Relaxed crystal structures

Tb3Cu4Sn4 (Immm), relaxed in r2SCAN:
{"group": "Immm", "cell": {"a": 4.454, "b": 6.92, "c": 14.686}, "sites": [["Tb", "2a", 0, 0, 0], ["Tb", "4j", 0.5, 0, 0.368], ["Cu", "8l", 0, 0.3132, 0.3296], ["Sn", "4h", 0, 0.2021, 0.5], ["Sn", "4i", 0, 0, 0.2161]]}

Cu2TiSn (P63/mmc), relaxed in r2SCAN:
{"group": "P6_3/mmc", "cell": {"a": 4.23, "c": 8.044}, "sites": [["Ti", "2c", "1/3", "2/3", 0.25], ["Sn", "2a", 0, 0, 0], ["Cu", "4f", "1/3", "2/3", 0.6018]]}

ThCu2Sn (P63/mmc), relaxed in r2SCAN:
{"group": "P6_3/mmc", "cell": {"a": 4.511, "c": 9.054}, "sites": [["Th", "2c", "1/3", "2/3", 0.25], ["Sn", "2a", 0, 0, 0], ["Cu", "4f", "1/3", "2/3", 0.6017]]}

Rh2CuSn (Fm-3m), relaxed in PBEsol:
{"group": "Fm-3m", "cell": {"a": 6.127}, "sites": [["Sn", "4a", 0, 0, 0], ["Cu", "4b", 0.5, 0.5, 0.5], ["Rh", "8c", 0.25, 0.25, 0.25]]}

Rh3CuSn2 (P-3m1), relaxed in r2SCAN:
{"group": "P-3m1", "cell": {"a": 4.419, "c": 5.457}, "sites": [["Cu", "1a", 0, 0, 0], ["Sn", "2d", "1/3", "2/3", 0.3039], ["Rh", "1b", 0, 0, 0.5], ["Rh", "2d", "1/3", "2/3", 0.8142]]}

Cu2RhSn (F-43m), relaxed in r2SCAN:
{"group": "F-43m", "cell": {"a": 6.128}, "sites": [["Sn", "4a", 0, 0, 0], ["Cu", "4b", 0.5, 0.5, 0.5], ["Rh", "4c", 0.25, 0.25, 0.25], ["Cu", "4d", 0.75, 0.75, 0.75]]}

Rh3CuSn2 (C2/m), relaxed in r2SCAN:
{"group": "C2/m", "cell": {"a": 8.075, "b": 4.219, "c": 5.464, "beta": 97.73}, "sites": [["Rh", "2a", 0, 0, 0], ["Rh", "4i", 0.3245, 0, 0.6846], ["Cu", "2c", 0, 0, 0.5], ["Sn", "4i", 0.3447, 0, 0.198]]}

Rh3CuSn2 (Cmmm), relaxed in PBEsol:
{"group": "Cmmm", "cell": {"a": 4.139, "b": 12.53, "c": 3.504}, "sites": [["Cu", "2a", 0, 0, 0], ["Sn", "4i", 0, 0.3431, 0], ["Rh", "2c", 0.5, 0, 0.5], ["Rh", "4j", 0, 0.1679, 0.5]]}

Rh8Cu3Sn6 (C2/m), no spin, relaxed in r2SCAN:
{"group": "C2/m", "cell": {"a": 7.965, "b": 12.703, "c": 5.433, "beta": 96.11}, "sites": [["Rh", "4g", 0, 0.332, 0], ["Rh", "4i", 0.3309, 0, 0.6684], ["Rh", "8j", 0.3211, 0.3336, 0.6936], ["Cu", "2c", 0, 0, 0.5], ["Cu", "4h", 0, 0.3299, 0.5], ["Sn", "4i", 0.3394, 0, 0.1802], ["Sn", "8j", 0.3472, 0.3379, 0.2003]]}

Rh8Cu3Sn6 (R-3), relaxed in PBEsol:
{"group": "R-3", "cell": {"a": 7.573, "c": 16.149}, "sites": [["Rh", "6c", 0, 0, 0.1666], ["Rh", "18f", 0.0028, 0.3501, 0.3942], ["Cu", "3a", 0, 0, 0], ["Cu", "6c", 0, 0, 0.3396], ["Sn", "18f", 0.0015, 0.3181, 0.5629]]}

Rh14Cu6Sn9 (C2/m), relaxed in PBEsol:
{"group": "C2/m", "cell": {"a": 7.55, "b": 13.061, "c": 9.262, "beta": 105.7}, "sites": [["Rh", "4g", 0, 0.3336, 0], ["Sn", "4i", 0.718, 0, 0.1133], ["Sn", "8j", 0.6969, 0.3404, 0.1119], ["Rh", "4i", 0.4093, 0, 0.1957], ["Rh", "8j", 0.3929, 0.3274, 0.1955], ["Cu", "4i", 0.096, 0, 0.2903], ["Cu", "8j", 0.1008, 0.3336, 0.3017], ["Rh", "4i", 0.8051, 0, 0.4058], ["Rh", "8j", 0.7997, 0.3351, 0.4047], ["Sn", "2d", 0, 0.5, 0.5], ["Sn", "4h", 0, 0.1679, 0.5]]}

Rh14Cu6Sn9 (C2/m), relaxed in r2SCAN:
{"group": "C2/m", "cell": {"a": 7.583, "b": 13.123, "c": 9.326, "beta": 105.76}, "sites": [["Rh", "4g", 0, 0.3337, 0], ["Sn", "4i", 0.7173, 0, 0.1136], ["Sn", "8j", 0.6977, 0.3398, 0.1125], ["Rh", "4i", 0.4082, 0, 0.1954], ["Rh", "8j", 0.3936, 0.3279, 0.1952], ["Cu", "4i", 0.0963, 0, 0.2916], ["Cu", "8j", 0.1009, 0.3336, 0.3017], ["Rh", "4i", 0.8049, 0, 0.4053], ["Rh", "8j", 0.7996, 0.3351, 0.4046], ["Sn", "2d", 0, 0.5, 0.5], ["Sn", "4h", 0, 0.168, 0.5]]}
